Relaxed structures: CsNaPH

Films of CsNaPH with (11-20) faces were cut to different thicknesses. Each has the bulk's composition, and bare surfaces. Indices refer to the conventional cell of the ordered crystal (P3m1). The in-plane lattice was held at the bulk's, and all atoms relaxed.

CsNaPH (P3m1), relaxed in r2SCAN+D3(BJ):
{"group": "P3m1", "cell": {"a": 5.071, "c": 4.797}, "sites": [["Cs", "1b", "1/3", "2/3", 0.9979], ["H", "1a", 0, 0, 0.793], ["Na", "1c", "2/3", "1/3", 0.4908], ["P", "1a", 0, 0, 0.4931]]}

The (11-20) surface of CsNaPH (P3m1), 5.1 Å film, relaxed in HSE06:
8
Lattice="4.908 0 0 0 8.842 0 0 0 15.5376" pbc="T T F"
Cs 4.849 4.967 6.165
Na 2.525 0.899 6.39
P 2.476 7.231 7.255
H 1.071 7.535 7.33
H 1.071 3.114 8.207
P 2.476 2.81 8.283
Na 2.525 5.32 9.147
Cs 4.849 0.546 9.373

The (11-20) surface of CsNaPH (P3m1), 5.1 Å film, relaxed in PBEsol:
8
Lattice="4.7066 0 0 0 8.7903 0 0 0 15.5376" pbc="T T F"
Cs 4.68 4.95 6.163
Na 2.439 0.874 6.329
P 2.391 7.21 7.352
H 0.964 7.476 7.381
P 2.391 2.815 8.185
H 0.964 3.081 8.156
Na 2.439 5.269 9.209
Cs 4.68 0.555 9.374

The (11-20) surface of CsNaPH (P3m1), 5.1 Å film, relaxed in r2SCAN:
8
Lattice="4.8836 0 0 0 8.8425 0 0 0 15.5376" pbc="T T F"
Cs 4.834 4.962 6.148
Na 2.494 0.872 6.369
P 2.467 7.222 7.288
H 1.073 7.576 7.315
P 2.467 2.8 8.25
H 1.073 3.155 8.223
Na 2.494 5.293 9.169
Cs 4.834 0.541 9.39

The (11-20) surface of CsNaPH (P3m1), 5.1 Å film, relaxed in r2SCAN+D3(BJ):
8
Lattice="4.7969 0 0 0 8.7825 0 0 0 15.5376" pbc="T T F"
Cs 4.758 4.909 6.121
Na 2.469 0.879 6.359
P 2.421 7.18 7.287
H 1.026 7.525 7.296
H 1.026 3.133 8.242
P 2.421 2.789 8.25
Na 2.469 5.27 9.179
Cs 4.758 0.517 9.417

The (11-20) surface of CsNaPH (P3m1), 10.2 Å film, relaxed in HSE06:
16
Lattice="4.908 0 0 0 8.842 0 0 0 20.6127" pbc="T T F"
Cs 4.82 4.889 6.118
H 1.041 7.605 6.471
Na 2.595 1.106 6.744
P 2.413 7.251 6.716
H 1.094 2.963 8.698
P 2.527 2.921 8.86
Na 2.438 5.813 9.151
Cs 0.008 8.715 9.174
Cs 0.008 4.294 11.439
Na 2.438 1.392 11.462
P 2.527 7.342 11.752
H 1.094 7.384 11.915
P 2.413 2.83 13.897
Na 2.595 5.527 13.869
H 1.041 3.184 14.142
Cs 4.82 0.468 14.495

The (11-20) surface of CsNaPH (P3m1), 10.2 Å film, relaxed in PBEsol:
16
Lattice="4.7066 0 0 0 8.7903 0 0 0 20.6127" pbc="T T F"
Cs 4.685 4.801 6.209
H 0.966 7.524 6.521
Na 2.493 1.125 6.696
P 2.366 7.219 6.764
H 0.95 2.948 8.722
P 2.401 2.919 8.842
Na 2.355 5.798 9.185
Cs 0.022 8.689 9.17
Na 2.355 1.403 11.427
Cs 0.022 4.294 11.443
P 2.401 7.314 11.771
H 0.95 7.343 11.891
P 2.366 2.824 13.849
Na 2.493 5.52 13.917
H 0.966 3.128 14.091
Cs 4.685 0.406 14.404

The (11-20) surface of CsNaPH (P3m1), 10.2 Å film, relaxed in r2SCAN:
16
Lattice="4.8836 0 0 0 8.8425 0 0 0 20.6127" pbc="T T F"
Cs 4.828 4.85 6.139
H 1.048 7.601 6.514
Na 2.566 1.108 6.722
P 2.427 7.251 6.728
H 1.055 2.97 8.699
P 2.488 2.927 8.849
Na 2.43 5.821 9.163
Cs 0.008 8.736 9.179
Na 2.43 1.4 11.45
Cs 0.008 4.315 11.434
P 2.488 7.348 11.763
H 1.055 7.392 11.913
P 2.427 2.83 13.885
Na 2.566 5.53 13.891
H 1.048 3.18 14.099
Cs 4.828 0.429 14.474

The (11-20) surface of CsNaPH (P3m1), 10.2 Å film, relaxed in r2SCAN+D3(BJ):
16
Lattice="4.7969 0 0 0 8.7825 0 0 0 20.6127" pbc="T T F"
Cs 4.761 4.778 6.151
H 1.011 7.534 6.529
Na 2.529 1.114 6.712
P 2.395 7.206 6.735
H 1.005 2.958 8.712
P 2.439 2.913 8.849
Na 2.398 5.792 9.169
Cs 0.014 8.69 9.183
Na 2.398 1.401 11.444
Cs 0.014 4.298 11.43
P 2.439 7.304 11.764
H 1.005 7.35 11.901
P 2.395 2.815 13.878
Na 2.529 5.505 13.9
H 1.011 3.143 14.084
Cs 4.761 0.386 14.461

The (11-20) surface of CsNaPH (P3m1), 15.2 Å film, relaxed in HSE06:
24
Lattice="4.908 0 0 0 8.842 0 0 0 25.6878" pbc="T T F"
Cs 4.819 4.937 6.055
H 1.044 7.641 6.383
P 2.412 7.287 6.645
Na 2.585 1.147 6.759
H 1.092 3.003 8.767
P 2.526 2.933 8.914
Na 2.44 5.825 9.083
Cs 0.014 8.744 9.119
Na 2.485 1.42 11.522
Cs 4.891 4.356 11.516
P 2.494 7.314 11.648
H 1.054 7.285 11.667
H 1.054 2.864 14.021
P 2.494 2.893 14.04
Na 2.485 5.841 14.166
Cs 4.891 8.777 14.172
Na 2.44 1.404 16.605
Cs 0.014 4.323 16.569
P 2.526 7.354 16.774
H 1.092 7.424 16.92
Na 2.585 5.568 18.929
P 2.412 2.866 19.042
H 1.044 3.22 19.305
Cs 4.819 0.516 19.633

The (11-20) surface of CsNaPH (P3m1), 15.2 Å film, relaxed in PBEsol:
24
Lattice="4.7066 0 0 0 8.7903 0 0 0 25.6878" pbc="T T F"
Cs 4.686 4.84 6.165
H 0.972 7.555 6.442
Na 2.489 1.163 6.728
P 2.367 7.249 6.702
H 0.957 2.991 8.794
P 2.407 2.926 8.916
Na 2.364 5.805 9.124
Cs 0.03 8.713 9.133
Na 2.39 1.42 11.516
Cs 0.008 4.34 11.531
H 0.941 7.252 11.665
P 2.395 7.28 11.667
H 0.941 2.857 14.023
P 2.395 2.884 14.02
Na 2.39 5.815 14.172
Cs 0.008 8.735 14.157
Na 2.364 1.409 16.564
Cs 0.03 4.318 16.554
P 2.407 7.321 16.772
H 0.957 7.386 16.894
P 2.367 2.854 18.985
Na 2.489 5.558 18.96
H 0.972 3.16 19.245
Cs 4.686 0.445 19.523

The (11-20) surface of CsNaPH (P3m1), 15.2 Å film, relaxed in r2SCAN:
24
Lattice="4.8836 0 0 0 8.8425 0 0 0 25.6878" pbc="T T F"
Cs 4.829 4.885 6.089
H 1.049 7.626 6.429
Na 2.556 1.146 6.736
P 2.428 7.282 6.656
H 1.055 3.018 8.764
P 2.488 2.938 8.903
Na 2.439 5.833 9.095
Cs 0.012 8.762 9.121
Na 2.469 1.427 11.515
Cs 4.878 4.364 11.512
H 1.037 7.293 11.667
P 2.477 7.322 11.655
H 1.037 2.872 14.021
P 2.477 2.901 14.032
Na 2.469 5.848 14.172
Cs 4.878 8.785 14.176
Na 2.439 1.412 16.593
Cs 0.012 4.341 16.567
P 2.488 7.359 16.785
H 1.055 7.44 16.924
P 2.428 2.861 19.032
Na 2.556 5.567 18.951
H 1.049 3.205 19.258
Cs 4.829 0.464 19.599

The (11-20) surface of CsNaPH (P3m1), 15.2 Å film, relaxed in r2SCAN+D3(BJ):
24
Lattice="4.7969 0 0 0 8.7825 0 0 0 25.6878" pbc="T T F"
Cs 4.776 4.805 6.128
H 1.029 7.553 6.449
Na 2.517 1.15 6.741
P 2.411 7.235 6.68
H 0.998 3 8.788
P 2.431 2.924 8.915
Na 2.407 5.803 9.116
Cs 0.017 8.711 9.138
Na 2.426 1.425 11.516
Cs 4.794 4.342 11.52
H 0.991 7.252 11.671
P 2.429 7.278 11.665
H 0.991 2.861 14.017
P 2.429 2.887 14.023
Na 2.426 5.816 14.172
Cs 4.794 8.733 14.167
Cs 0.017 4.32 16.55
Na 2.407 1.412 16.572
P 2.431 7.315 16.772
H 0.998 7.392 16.9
Na 2.517 5.541 18.946
P 2.411 2.844 19.008
H 1.029 3.162 19.239
Cs 4.776 0.413 19.56

The (11-20) surface of CsNaPH (P3m1), 20.3 Å film, relaxed in HSE06:
32
Lattice="4.908 0 0 0 8.842 0 0 0 30.7629" pbc="T T F"
Cs 4.817 4.958 6.026
H 1.043 7.659 6.354
P 2.411 7.302 6.619
Na 2.585 1.162 6.752
H 1.096 3.018 8.767
P 2.529 2.945 8.912
Na 2.441 5.837 9.057
Cs 0.014 8.756 9.1
Na 2.482 1.437 11.521
Cs 4.892 4.369 11.512
H 1.054 7.292 11.631
P 2.494 7.326 11.612
H 1.046 2.912 14.07
P 2.487 2.904 14.068
Na 2.491 5.848 14.13
Cs 4.896 8.801 14.121
Na 2.491 1.427 16.633
Cs 4.896 4.38 16.642
H 1.046 7.333 16.693
P 2.487 7.325 16.695
H 1.054 2.871 19.132
P 2.494 2.905 19.151
Na 2.482 5.858 19.242
Cs 4.892 8.79 19.251
Na 2.441 1.416 21.706
Cs 0.014 4.335 21.663
P 2.529 7.366 21.851
H 1.096 7.439 21.996
Na 2.585 5.583 24.011
P 2.411 2.881 24.144
H 1.043 3.238 24.409
Cs 4.817 0.537 24.737

The (11-20) surface of CsNaPH (P3m1), 20.3 Å film, relaxed in PBEsol:
32
Lattice="4.7066 0 0 0 8.7903 0 0 0 30.7629" pbc="T T F"
Cs 4.684 4.86 6.15
H 0.972 7.573 6.422
Na 2.489 1.18 6.735
P 2.365 7.265 6.688
H 0.963 3.007 8.806
P 2.413 2.937 8.931
Na 2.366 5.817 9.11
Cs 0.031 8.725 9.128
Na 2.39 1.434 11.534
Cs 0.013 4.349 11.54
H 0.945 7.254 11.641
P 2.399 7.289 11.643
H 0.938 2.895 14.078
P 2.392 2.89 14.07
Na 2.4 5.816 14.144
Cs 0.014 8.752 14.126
Na 2.4 1.421 16.619
Cs 0.014 4.357 16.637
H 0.938 7.29 16.685
P 2.392 7.285 16.693
H 0.945 2.859 19.122
P 2.399 2.894 19.12
Na 2.39 5.829 19.229
Cs 0.013 8.744 19.223
Cs 0.031 4.33 21.635
Na 2.366 1.422 21.653
P 2.413 7.332 21.832
H 0.963 7.402 21.957
Na 2.489 5.575 24.028
P 2.365 2.869 24.075
H 0.972 3.178 24.341
Cs 4.684 0.465 24.613

The (11-20) surface of CsNaPH (P3m1), 20.3 Å film, relaxed in r2SCAN:
32
Lattice="4.8836 0 0 0 8.8425 0 0 0 30.7629" pbc="T T F"
Cs 4.828 4.901 6.063
H 1.05 7.64 6.398
P 2.427 7.296 6.629
Na 2.555 1.159 6.73
H 1.057 3.033 8.764
P 2.49 2.948 8.902
Na 2.44 5.844 9.068
Cs 0.012 8.772 9.101
Na 2.466 1.442 11.516
Cs 4.881 4.375 11.51
H 1.038 7.297 11.63
P 2.477 7.332 11.618
H 1.031 2.92 14.067
P 2.471 2.909 14.064
Na 2.48 5.853 14.134
Cs 4.882 8.807 14.124
Na 2.48 1.432 16.629
Cs 4.882 4.386 16.639
H 1.031 7.341 16.695
P 2.471 7.33 16.699
H 1.038 2.876 19.133
P 2.477 2.911 19.145
Na 2.466 5.863 19.247
Cs 4.881 8.796 19.253
Na 2.44 1.423 21.695
Cs 0.012 4.351 21.662
P 2.49 7.369 21.861
H 1.057 7.454 21.999
Na 2.555 5.581 24.033
P 2.427 2.874 24.134
H 1.05 3.219 24.365
Cs 4.828 0.48 24.7

The (11-20) surface of CsNaPH (P3m1), 20.3 Å film, relaxed in r2SCAN+D3(BJ):
32
Lattice="4.7969 0 0 0 8.7825 0 0 0 30.7629" pbc="T T F"
Cs 4.769 4.819 6.12
H 1.021 7.565 6.444
P 2.404 7.247 6.668
Na 2.518 1.162 6.751
H 1.006 3.019 8.802
P 2.439 2.933 8.931
Na 2.411 5.813 9.105
Cs 0.019 8.722 9.134
Na 2.427 1.438 11.535
Cs 0.004 4.349 11.534
H 0.996 7.253 11.649
P 2.434 7.287 11.642
H 0.987 2.901 14.075
P 2.426 2.893 14.07
Na 2.44 5.818 14.144
Cs 0.004 8.751 14.133
Na 2.44 1.426 16.619
Cs 0.004 4.359 16.63
H 0.987 7.293 16.688
P 2.426 7.284 16.693
H 0.996 2.861 19.114
P 2.434 2.896 19.121
Na 2.427 5.829 19.228
Cs 0.004 8.74 19.229
Cs 0.019 4.331 21.629
Na 2.411 1.422 21.658
P 2.439 7.325 21.832
H 1.006 7.41 21.961
Na 2.518 5.554 24.012
P 2.404 2.856 24.095
H 1.021 3.174 24.319
Cs 4.769 0.428 24.643
